Relaxed structures from a DFT study of an O vacancy near the interface of amorphous HfO2 on amorphous InGaZn4O7

They can include metastable forms and reference structures, such as a clean host or a free molecule. Learned potentials proposed many of the starting structures, and made any amorphous part.

A reaction's end (Ga11H2Hf40In11O156Zn44, charge +2), relaxed in r2SCAN:
264
Lattice="11 0 0 0 11 0 0 0 26.5684" pbc="T T T"
O 4.361 8.647 0.14
O 3.064 6.432 0.639
O 0.083 7.177 0.582
In 1.263 2.582 0.775
O 6.755 8.964 0.849
Zn 2.513 8.344 0.917
O 9.644 9.497 0.868
Zn 0.036 10.838 0.977
Zn 7.3 7.078 1.097
O 6.125 5.509 1.292
Zn 5.802 1.872 1.419
O 1.714 9.932 1.433
O 5.11 0.023 1.516
O 1.464 4.532 1.452
In 7.912 10.539 1.588
Zn 4.192 5.196 1.706
O 10.631 1.625 1.934
Zn 3.23 10.963 1.999
Zn 10.16 7.959 2.176
Zn 5.436 9.07 2.281
O 7.558 1.5 2.367
O 2.35 1.712 2.358
O 4.917 3.511 2.521
O 8.738 4.151 2.664
Ga 9.111 2.389 2.76
Zn 6.735 4.404 2.759
O 8.415 7.259 2.751
H 3.403 6.937 3.001
H 4.272 8.323 2.972
Zn 1.42 5.219 3.195
O 3.28 6.114 3.525
O 7.014 9.91 3.501
Zn 0.785 1.898 3.651
O 0.089 6.535 3.695
In 3.618 2.536 3.796
O 10.229 9.197 3.908
O 3.807 0.045 4.023
In 8.978 5.722 4.106
Zn 5.784 0.133 4.334
O 1.788 3.569 4.35
Zn 8.168 8.671 4.403
O 9.874 1.92 4.472
O 7.004 4.916 4.624
O 2.181 8.446 4.675
Zn 10.109 10.964 4.742
Ga 0.364 8.01 4.79
O 5.184 2.033 5.05
O 1.179 0.381 5.087
Ga 3.329 7.038 5.225
Ga 2.698 10.176 5.167
Zn 6.367 3.412 5.558
O 8.201 7.207 5.66
O 9.993 4.971 5.839
O 4.985 7.419 5.804
Zn 0.97 4.639 5.851
Zn 9.513 3.082 6.116
Zn 6.48 6.178 6.12
O 8.914 10.405 6.133
O 6.056 10.821 6.331
O 2.31 5.996 6.405
O 0.04 7.907 6.591
Ga 1.157 1.391 6.666
Zn 4.687 1.206 6.772
O 7.768 2.433 6.771
Zn 5.372 9.031 6.817
O 3.41 9.727 6.827
O 0.42 3.037 6.91
O 5.368 4.563 6.934
Ga 7.698 0.506 6.952
In 9.414 6.606 7.318
O 2.841 1.246 7.384
Zn 10.21 9.583 7.422
O 0.089 0.336 7.723
Zn 3.73 5.231 7.656
O 7.691 5.498 8.013
Zn 1.566 7.315 7.992
O 6.331 8.301 8.367
Ga 2.657 10.437 8.444
O 5.254 1.999 8.476
In 6.606 3.636 8.452
Zn 0.672 3.934 8.714
O 10.935 5.778 8.669
O 7.679 0.256 8.758
O 9.392 8.396 8.776
O 1.396 9.099 8.808
O 2.622 4.133 8.944
O 3.385 6.87 8.918
Zn 3.333 2.33 9.191
Ga 0.251 0.967 9.455
Zn 4.607 8.312 9.481
Zn 5.732 0.541 9.644
In 6.767 6.454 9.63
O 4.19 10.219 9.579
O 2.054 0.745 9.806
O 10.726 2.657 9.8
In 7.692 9.341 9.825
O 5.363 4.893 10.023
Zn 8.268 1.346 10.444
O 7.396 3.13 10.421
Ga 10.351 5.976 10.434
In 10.949 9.02 10.387
O 10.091 10.948 10.399
In 3.324 5.479 10.54
O 8.501 6.149 10.844
O 6.057 7.99 10.87
O 4.102 2.087 11.016
O 0.595 7.166 11.049
O 6.901 10.993 11.11
Zn 5.606 3.334 11.381
O 8.957 8.904 11.517
In 3.342 10.979 11.521
Zn 8.47 4.297 11.628
O 10.469 4.595 11.673
Zn 10.798 2.663 11.773
O 1.586 9.805 11.915
O 2.299 4.574 12.125
O 3.734 6.899 12.114
Zn 2.098 7.971 12.185
O 9.103 1.642 12.293
Zn 9.409 10.675 12.276
Zn 2.781 2.645 12.416
Zn 8.339 7.403 12.555
Ga 5.187 7.954 12.61
O 4.72 9.744 12.586
O 1.034 1.829 12.965
Zn 6.384 10.792 12.963
Zn 0.568 5.46 13.087
O 5.156 4.016 13.161
O 3.735 0.956 13.438
O 6.59 7.025 13.411
O 8.207 4.127 13.546
Zn 3.499 5.103 13.65
Zn 1.06 10.878 13.698
O 6.566 1.631 13.782
O 1.408 7.125 13.774
Ga 8.294 2.299 13.873
O 9.59 6.664 13.868
O 10.229 9.983 13.875
Zn 6.504 5.089 13.966
Zn 10.77 8.135 14.332
O 7.185 9.59 14.28
O 2.972 3.199 14.423
O 10.941 4.267 14.624
Zn 4.093 10.269 14.595
Hf 4.829 2.235 14.685
O 4.548 8.198 14.703
O 2.207 9.727 14.87
Hf 1.147 2.692 14.987
O 9.345 1.532 15.176
Hf 9.301 5.268 15.343
O 3.123 5.759 15.445
Hf 2.6 7.718 15.413
Hf 8.764 10.33 15.37
Hf 6.534 7.84 15.527
O 1.006 0.856 15.604
O 7.286 5.891 15.608
O 4.781 0.675 16.007
O 5.13 3.767 16.034
O 8.497 8.34 16.103
O 8.222 3.758 16.219
O 0.669 7.945 16.155
O 7.553 0.47 16.534
O 10.269 10.001 16.623
O 1.836 3.315 16.817
Hf 1.335 10.273 16.866
O 5.402 6.561 17.013
O 5.899 9.095 17.006
Hf 3.405 4.62 17.11
O 9.841 6.022 17.131
Hf 8.756 2.067 17.214
O 2.925 8.766 17.181
Hf 6.62 4.712 17.369
Hf 10.115 8.033 17.454
Hf 5.867 0.058 17.653
O 1.97 0.687 18.091
O 10.264 3.508 18.075
Hf 4.488 7.915 18.185
O 10.177 1.024 18.29
O 7.268 2.855 18.326
O 2.99 6.208 18.312
Hf 0.927 2.293 18.511
O 4.905 4.255 18.494
O 0.351 9.381 18.647
O 7.704 5.808 18.747
O 8.774 8.653 18.918
O 7.516 0.264 18.999
O 4.744 9.869 18.957
O 5.114 1.477 19.203
O 2.334 3.777 19.232
Hf 9.58 5.096 19.184
O 0.316 6.834 19.347
Hf 9.388 10.593 19.552
O 5.659 7.409 19.826
Hf 4.207 3.205 20.071
Hf 1.881 5.662 20.066
Hf 7.224 1.962 20.294
Hf 7.681 7.667 20.281
O 8.654 3.626 20.389
Hf 1.083 8.736 20.368
O 0.634 1.976 20.519
Hf 4.367 10.95 20.545
O 2.787 7.553 20.597
O 2.409 10.279 20.569
O 9.002 1.1 20.839
O 10.956 4.657 20.756
O 9.006 6.392 20.939
O 5.914 3.384 21.104
O 10.897 10.309 21.059
O 3.342 1.645 21.177
O 3.613 5.002 21.183
O 8.369 9.497 21.298
O 6.18 0.497 21.427
Hf 10.013 2.722 21.565
Hf 4.708 7.352 21.649
Hf 1.593 0.692 21.815
O 4.733 9.419 21.869
O 10.976 7.962 22.101
O 6.734 7.958 22.162
O 1.441 5.942 22.322
Hf 10.26 5.869 22.441
O 5.755 5.858 22.649
O 7.889 2.504 22.672
Hf 6.592 10.014 22.696
Hf 9.888 9.845 22.838
O 10.85 1.121 22.944
O 1.771 3.259 22.928
Hf 6.565 4.039 22.944
O 1.677 9.699 23.038
Hf 3 4.67 23.116
O 10.346 3.915 23.226
O 8.31 5.454 23.43
O 3.6 7.344 23.362
Hf 1.56 7.692 23.49
O 4.651 3.459 23.629
O 8.281 10.84 23.579
O 2.348 1.006 23.785
O 8.861 8.238 23.808
Hf 7.163 7.047 24.068
O 5.716 0.568 24.247
Hf 0.562 2.461 24.43
O 0.002 6.677 24.538
O 5.99 8.825 24.511
Hf 7.787 1.487 24.635
O 10.793 9.647 24.748
O 2.541 5.707 24.838
Hf 4.034 1.902 24.86
O 7.206 3.545 24.949
Zn 9.164 4.123 24.895
Hf 1.82 10.442 24.994
O 9.562 2.095 25.1
O 5.671 6.09 25.245
Hf 4.048 7.185 25.409
O 2.151 8.392 25.354
O 2.387 2.923 25.577
Hf 9.861 8.083 25.669
O 3.638 0.04 25.779
O 0.013 4.077 25.821
O 8.219 6.963 25.93
O 0.783 0.892 26.019
Hf 5.553 10.205 26.01
Zn 6.013 4.393 26.216
O 7.269 0.408 26.325
Hf 1.14 5.661 26.33
O 5.086 2.654 26.392

A reaction's end (Ga11H2Hf40In11O156Zn44, charge +2), relaxed in r2SCAN:
264
Lattice="11 0 0 0 11 0 0 0 26.5684" pbc="T T T"
O 4.354 8.724 0.449
O 0.157 7.259 0.607
O 3.052 6.531 0.692
In 1.414 2.559 0.849
O 6.782 9.022 0.866
O 9.674 9.527 0.867
Zn 2.383 8.384 0.975
Zn 0.058 10.874 0.967
Zn 7.36 7.159 1.107
O 6.169 5.621 1.313
O 5.16 0.147 1.496
Zn 5.845 1.966 1.46
O 1.445 4.531 1.458
O 1.724 10.033 1.512
In 7.958 10.581 1.589
Zn 4.287 5.531 1.861
Zn 3.276 0.052 2.023
O 10.767 1.634 1.978
Zn 10.175 7.968 2.191
O 7.672 1.531 2.342
Zn 5.409 9.275 2.31
O 5.111 3.544 2.448
O 2.563 1.817 2.485
O 8.839 4.152 2.675
Zn 6.858 4.434 2.702
Ga 9.226 2.391 2.782
O 8.44 7.273 2.776
H 5.54 7.411 2.954
Zn 1.42 5.217 3.204
O 7.056 9.944 3.507
Zn 0.919 1.795 3.681
O 3.392 5.549 3.652
O 0.063 6.473 3.704
H 5.422 7.617 3.685
In 3.626 3.172 3.784
O 4.083 10.228 3.783
O 10.294 9.153 3.918
In 8.994 5.71 4.135
Zn 5.781 0.174 4.313
O 1.643 3.53 4.401
Zn 8.194 8.689 4.439
O 9.938 1.837 4.492
O 7.027 4.831 4.626
O 2.228 8.208 4.582
Zn 10.139 10.908 4.718
Ga 0.399 7.928 4.79
O 4.985 1.98 4.932
O 1.358 0.257 5.028
Ga 3.369 6.756 5.077
Ga 2.8 9.933 5.056
Zn 6.324 3.292 5.478
O 8.212 7.178 5.656
O 4.996 7.336 5.67
Zn 0.924 4.597 5.904
O 9.964 4.911 5.88
Zn 9.518 3.003 6.111
Zn 6.488 6.092 6.115
O 8.895 10.329 6.082
O 6.018 10.801 6.295
O 2.309 5.925 6.413
Ga 1.2 1.297 6.599
O 0.068 7.856 6.588
Zn 4.662 1.201 6.732
O 7.731 2.361 6.695
Zn 5.341 8.952 6.75
O 3.399 9.626 6.788
Ga 7.679 0.439 6.908
O 0.423 2.928 6.91
O 5.31 4.451 6.86
In 9.406 6.552 7.328
O 2.848 1.17 7.396
Zn 10.197 9.523 7.386
O 0.102 0.259 7.657
Zn 3.711 5.147 7.656
Zn 1.682 7.357 7.866
O 7.609 5.471 7.955
O 6.311 8.268 8.318
In 6.572 3.593 8.41
Ga 2.664 10.407 8.41
O 5.236 1.956 8.453
O 7.68 0.211 8.717
Zn 0.636 3.86 8.705
O 10.842 5.661 8.675
O 9.385 8.347 8.748
O 1.425 9.058 8.799
O 3.409 6.829 8.884
O 2.587 4.085 8.951
Zn 3.311 2.285 9.19
Ga 0.233 0.907 9.396
Zn 4.606 8.292 9.446
Zn 5.735 0.497 9.608
In 6.74 6.414 9.611
O 4.184 10.194 9.554
O 2.03 0.709 9.793
O 10.672 2.581 9.78
In 7.695 9.302 9.797
O 5.331 4.853 9.986
O 10.083 10.882 10.35
Zn 8.27 1.321 10.408
O 7.376 3.097 10.385
Ga 10.332 5.921 10.432
In 10.96 8.963 10.359
In 3.292 5.461 10.524
O 8.474 6.105 10.827
O 6.056 7.968 10.836
O 4.084 2.058 11.009
O 0.588 7.109 11.042
O 6.906 10.961 11.077
Zn 5.589 3.311 11.36
O 8.957 8.858 11.492
In 3.327 10.955 11.505
Zn 8.451 4.252 11.608
Zn 10.791 2.612 11.75
O 10.454 4.545 11.675
O 1.576 9.774 11.906
O 2.289 4.561 12.123
O 3.731 6.883 12.094
Zn 2.088 7.944 12.188
Zn 9.409 10.63 12.241
O 9.093 1.599 12.268
Zn 2.771 2.628 12.408
Zn 8.333 7.368 12.539
Ga 5.185 7.939 12.58
O 4.719 9.726 12.559
Zn 6.379 10.78 12.935
O 1.027 1.813 12.964
O 5.153 4.006 13.142
Zn 0.552 5.445 13.079
O 3.734 0.935 13.431
O 6.579 7.02 13.399
O 8.2 4.109 13.53
Zn 3.495 5.093 13.644
Zn 1.054 10.866 13.694
O 6.56 1.616 13.762
Ga 8.291 2.28 13.845
O 1.406 7.111 13.784
O 9.592 6.654 13.858
O 10.223 9.971 13.862
Zn 6.503 5.079 13.954
Zn 10.77 8.127 14.332
O 7.173 9.592 14.275
O 2.969 3.187 14.411
O 10.937 4.266 14.634
Zn 4.093 10.261 14.587
Hf 4.827 2.225 14.673
O 4.542 8.201 14.705
O 2.204 9.723 14.871
Hf 1.145 2.69 14.983
O 9.34 1.528 15.159
Hf 9.303 5.275 15.351
O 3.127 5.757 15.441
Hf 2.599 7.718 15.427
Hf 8.758 10.332 15.355
Hf 6.52 7.843 15.525
O 1.003 0.855 15.6
O 7.281 5.893 15.595
O 4.785 0.677 16.005
O 5.12 3.761 16.022
O 8.493 8.346 16.097
O 8.229 3.764 16.213
O 0.667 7.964 16.166
O 7.561 0.47 16.537
O 10.262 10.019 16.618
O 1.839 3.317 16.815
Hf 1.332 10.283 16.869
O 5.404 6.573 17.022
O 5.898 9.103 17.009
Hf 3.408 4.619 17.107
O 9.852 6.046 17.134
Hf 8.766 2.071 17.196
O 2.931 8.774 17.191
Hf 6.62 4.711 17.36
Hf 10.099 8.06 17.452
Hf 5.872 0.065 17.652
O 1.959 0.706 18.09
O 10.269 3.528 18.07
Hf 4.492 7.925 18.206
O 10.176 1.048 18.3
O 7.269 2.839 18.308
O 2.998 6.218 18.304
Hf 0.929 2.318 18.521
O 4.907 4.258 18.492
O 7.705 5.765 18.72
O 0.327 9.416 18.663
O 8.761 8.669 18.921
O 7.513 0.262 19.012
O 4.744 9.889 18.96
O 5.117 1.503 19.213
O 2.339 3.803 19.238
Hf 9.569 5.109 19.18
O 0.346 6.886 19.384
Hf 9.395 10.611 19.559
O 5.697 7.466 19.858
Hf 4.212 3.243 20.092
Hf 1.907 5.697 20.066
Hf 7.226 1.983 20.275
O 8.656 3.638 20.38
Hf 7.698 7.755 20.353
Hf 1.082 8.758 20.376
O 0.637 2.016 20.538
O 2.404 10.314 20.543
Hf 4.355 10.987 20.532
O 2.826 7.605 20.561
O 10.963 4.692 20.761
O 8.995 1.117 20.851
O 9.006 6.424 20.932
O 5.932 3.41 21.11
O 10.906 10.347 21.078
O 3.334 1.679 21.18
O 3.634 5.055 21.179
O 8.403 9.516 21.303
O 6.177 0.527 21.433
Hf 10.004 2.742 21.581
Hf 4.709 7.427 21.67
Hf 1.592 0.707 21.813
O 4.697 9.487 21.903
O 10.963 8.016 22.139
O 6.711 8.058 22.247
O 1.462 6.026 22.326
Hf 10.297 5.9 22.414
O 7.915 2.552 22.693
O 5.759 5.91 22.663
Hf 9.86 9.901 22.848
Hf 6.508 10.125 22.78
Hf 6.6 4.094 22.94
O 10.872 1.183 22.963
O 1.73 9.748 23.027
O 1.845 3.419 23.056
O 10.35 3.96 23.217
Hf 3.094 4.822 23.159
O 8.319 5.538 23.423
O 3.595 7.35 23.374
Hf 1.559 7.755 23.527
O 4.697 3.519 23.639
O 8.264 10.915 23.573
O 2.366 1.083 23.771
O 8.804 8.347 23.884
Hf 7.146 7.082 24.106
O 5.717 0.553 24.241
Hf 0.598 2.547 24.457
O 0.022 6.744 24.572
O 5.792 8.783 24.644
Hf 7.815 1.566 24.663
O 10.841 9.662 24.732
Hf 4.049 1.968 24.852
Zn 9.19 4.204 24.906
O 2.589 5.804 24.906
O 7.242 3.635 24.957
Hf 1.843 10.52 24.971
O 9.582 2.146 25.121
O 5.636 6.135 25.28
O 2.246 8.507 25.368
Hf 4.089 7.344 25.492
O 2.438 2.957 25.641
Hf 9.872 8.129 25.681
O 3.649 0.093 25.787
O 0.035 4.149 25.781
O 8.251 6.966 25.945
O 0.812 0.948 26.027
Hf 5.555 10.274 26.085
Zn 5.988 4.447 26.237
O 7.296 0.426 26.306
O 5.175 2.656 26.343
Hf 1.174 5.689 26.365

A reaction's end (Ga11H2Hf40In11O156Zn44, charge +2), relaxed in r2SCAN:
264
Lattice="11 0 0 0 11 0 0 0 26.5684" pbc="T T T"
O 4.365 8.635 0.211
O 0.08 7.181 0.56
O 2.981 6.55 0.654
In 1.482 2.493 0.847
Zn 2.435 8.457 0.833
O 6.83 8.955 0.797
O 9.738 9.499 0.842
Zn 7.38 7.075 1.081
Zn 0.177 10.79 1.096
Zn 5.939 1.742 1.402
O 1.373 4.474 1.446
O 6.122 5.598 1.358
In 8.002 10.496 1.56
O 5.133 10.928 1.556
O 1.761 9.857 1.848
O 10.861 1.587 2.03
Zn 4.432 6.321 1.986
Zn 10.178 7.933 2.154
Zn 3.317 10.982 2.249
Zn 5.539 9.055 2.317
O 7.814 1.398 2.353
O 2.63 1.807 2.477
O 5.45 3.203 2.567
O 8.892 4.128 2.651
Zn 6.909 4.409 2.695
Ga 9.292 2.365 2.774
O 8.454 7.228 2.755
H 4.703 7.803 2.891
Zn 1.508 5.217 3.162
O 7.016 9.883 3.505
O 3.479 5.577 3.591
H 2.341 8.664 3.564
Zn 0.99 1.846 3.711
In 3.763 3.202 3.657
O 0.146 6.502 3.674
O 10.241 9.163 3.878
In 9.066 5.686 4.108
O 3.95 10.486 4.098
Zn 5.775 0.146 4.341
O 1.779 3.562 4.382
Zn 8.172 8.65 4.409
O 9.962 1.9 4.522
O 2.252 8.335 4.486
O 7.119 4.847 4.641
Zn 10.094 10.94 4.692
Ga 0.346 7.972 4.763
O 1.163 0.248 5.032
O 5.021 2.024 4.987
Ga 3.541 6.763 5.013
Zn 6.363 3.316 5.429
Ga 2.794 10.249 5.441
O 8.323 7.18 5.649
O 5.113 7.329 5.683
Zn 1.032 4.633 5.87
O 10.062 4.939 5.868
Zn 9.536 3.059 6.109
Zn 6.586 6.09 6.125
O 8.862 10.351 6.068
O 2.399 6.033 6.324
O 5.982 10.805 6.366
Ga 1.104 1.304 6.595
O 0.161 7.947 6.567
Zn 4.702 1.339 6.748
O 7.744 2.39 6.734
Zn 5.388 8.931 6.751
Ga 7.671 0.459 6.918
O 0.521 2.986 6.918
O 5.328 4.459 6.866
O 3.279 9.21 6.928
O 2.846 0.718 6.97
In 9.474 6.572 7.333
Zn 10.175 9.564 7.366
Zn 3.749 5.23 7.638
O 10.984 0.339 7.672
Zn 1.959 7.65 7.67
O 7.625 5.509 7.946
O 6.344 8.298 8.349
In 6.581 3.619 8.4
O 5.142 2.001 8.498
Ga 2.697 10.393 8.456
O 7.667 0.251 8.734
Zn 0.641 3.891 8.719
O 10.732 5.6 8.717
O 9.393 8.383 8.734
O 1.39 9.145 8.841
O 2.601 4.154 8.927
O 3.46 6.885 8.874
Zn 3.349 2.429 9.328
Ga 0.25 0.944 9.403
Zn 4.649 8.323 9.485
Zn 5.754 0.529 9.606
O 2.102 0.861 9.604
In 6.754 6.433 9.615
O 4.203 10.226 9.592
O 10.692 2.611 9.809
In 7.691 9.329 9.812
O 5.327 4.882 10
In 10.917 8.961 10.335
Zn 8.281 1.347 10.428
O 7.369 3.118 10.378
O 10.127 10.92 10.387
In 3.283 5.538 10.518
Ga 10.316 5.929 10.463
O 8.459 6.124 10.86
O 6.082 7.987 10.864
O 4.103 2.081 11.092
O 0.572 7.133 11.053
O 6.91 10.994 11.09
Zn 5.607 3.37 11.387
O 8.957 8.886 11.495
In 3.381 10.995 11.544
Zn 8.441 4.269 11.628
O 10.443 4.566 11.713
Zn 10.78 2.638 11.773
O 1.615 9.861 11.884
O 2.302 4.599 12.114
O 3.716 6.961 12.064
Zn 2.068 8.013 12.18
O 9.084 1.624 12.289
Zn 9.431 10.657 12.257
Zn 2.759 2.668 12.445
Zn 8.323 7.395 12.55
Ga 5.185 7.966 12.604
O 4.753 9.761 12.585
O 1.024 1.836 12.971
Zn 6.411 10.801 12.956
Zn 0.548 5.479 13.094
O 5.145 4.033 13.163
O 6.574 7.034 13.416
O 3.714 0.946 13.478
O 8.184 4.121 13.545
Zn 3.485 5.106 13.657
Zn 1.066 10.889 13.698
O 6.55 1.635 13.784
O 1.404 7.146 13.766
Ga 8.283 2.295 13.875
O 9.58 6.668 13.868
O 10.232 9.986 13.871
Zn 6.492 5.098 13.98
Zn 10.757 8.138 14.347
O 7.194 9.597 14.28
O 2.958 3.209 14.424
O 10.931 4.281 14.637
Zn 4.094 10.271 14.614
Hf 4.818 2.24 14.697
O 4.54 8.216 14.702
O 2.195 9.733 14.873
Hf 1.13 2.703 14.997
O 9.337 1.541 15.18
Hf 9.288 5.277 15.353
O 3.111 5.771 15.443
Hf 2.589 7.73 15.419
Hf 8.768 10.338 15.376
Hf 6.529 7.856 15.534
O 0.995 0.866 15.607
O 7.274 5.905 15.613
O 4.775 0.693 16.026
O 5.111 3.781 16.037
O 8.491 8.351 16.113
O 8.204 3.767 16.219
O 0.66 7.935 16.162
O 7.552 0.471 16.544
O 10.272 10.004 16.626
O 1.822 3.333 16.819
Hf 1.33 10.289 16.876
O 5.386 6.578 17.017
O 5.888 9.109 17.012
Hf 3.388 4.641 17.121
O 9.822 6.032 17.138
Hf 8.738 2.081 17.223
O 2.921 8.788 17.182
Hf 6.604 4.725 17.375
Hf 10.115 8.04 17.475
Hf 5.86 0.072 17.666
O 1.95 0.716 18.091
O 10.243 3.523 18.078
Hf 4.477 7.931 18.194
O 10.156 1.038 18.301
O 7.25 2.869 18.331
O 2.973 6.233 18.314
Hf 0.909 2.32 18.517
O 4.888 4.274 18.499
O 7.684 5.816 18.747
O 0.351 9.393 18.652
O 8.761 8.672 18.93
O 7.496 0.288 19.014
O 4.74 9.886 18.969
O 5.104 1.5 19.219
O 2.314 3.807 19.232
Hf 9.558 5.115 19.191
O 0.282 6.845 19.336
Hf 9.361 10.614 19.562
O 5.636 7.422 19.842
Hf 4.189 3.238 20.087
Hf 1.853 5.688 20.072
Hf 7.197 1.985 20.312
Hf 7.657 7.695 20.301
O 8.635 3.634 20.398
Hf 1.069 8.773 20.387
O 0.608 2.008 20.525
O 2.387 10.322 20.537
Hf 4.348 10.977 20.549
O 2.761 7.578 20.6
O 10.935 4.678 20.763
O 8.968 1.111 20.871
O 8.976 6.407 20.942
O 5.894 3.415 21.123
O 10.869 10.344 21.058
O 3.316 1.678 21.169
O 3.581 5.023 21.194
O 8.333 9.516 21.304
O 6.154 0.515 21.447
Hf 9.99 2.735 21.58
Hf 4.679 7.375 21.669
Hf 1.571 0.722 21.805
O 4.698 9.442 21.88
O 10.932 7.991 22.095
O 6.7 7.975 22.181
O 1.41 5.974 22.329
Hf 10.231 5.879 22.446
O 7.845 2.525 22.71
O 5.701 5.881 22.696
Hf 6.545 10.037 22.729
Hf 9.834 9.883 22.829
O 10.841 1.137 22.969
O 1.721 3.306 22.971
Hf 6.532 4.063 22.984
O 1.69 9.714 22.964
Hf 2.972 4.702 23.138
O 10.285 3.929 23.227
O 8.262 5.477 23.421
O 3.548 7.348 23.368
Hf 1.51 7.728 23.485
O 4.614 3.47 23.641
O 8.241 10.871 23.604
O 2.372 1.036 23.744
O 8.795 8.286 23.829
Hf 7.121 7.054 24.096
O 5.688 0.555 24.255
Hf 0.519 2.507 24.477
O 10.974 6.709 24.515
O 5.913 8.81 24.533
Hf 7.755 1.527 24.667
O 10.81 9.629 24.682
Hf 4.046 1.892 24.861
Zn 9.112 4.168 24.924
O 2.529 5.716 24.877
Hf 1.812 10.486 24.905
O 7.161 3.586 25.004
O 9.537 2.096 25.134
O 5.631 6.094 25.302
O 2.155 8.475 25.34
Hf 4.015 7.205 25.419
O 2.366 2.919 25.582
Hf 9.856 8.091 25.643
O 3.607 0.018 25.78
O 10.966 4.127 25.754
O 8.248 6.912 25.911
Hf 5.528 10.196 26.048
O 0.82 0.845 26.076
Zn 5.879 4.386 26.328
O 7.208 0.456 26.367
O 5.072 2.594 26.403
Hf 1.127 5.631 26.374
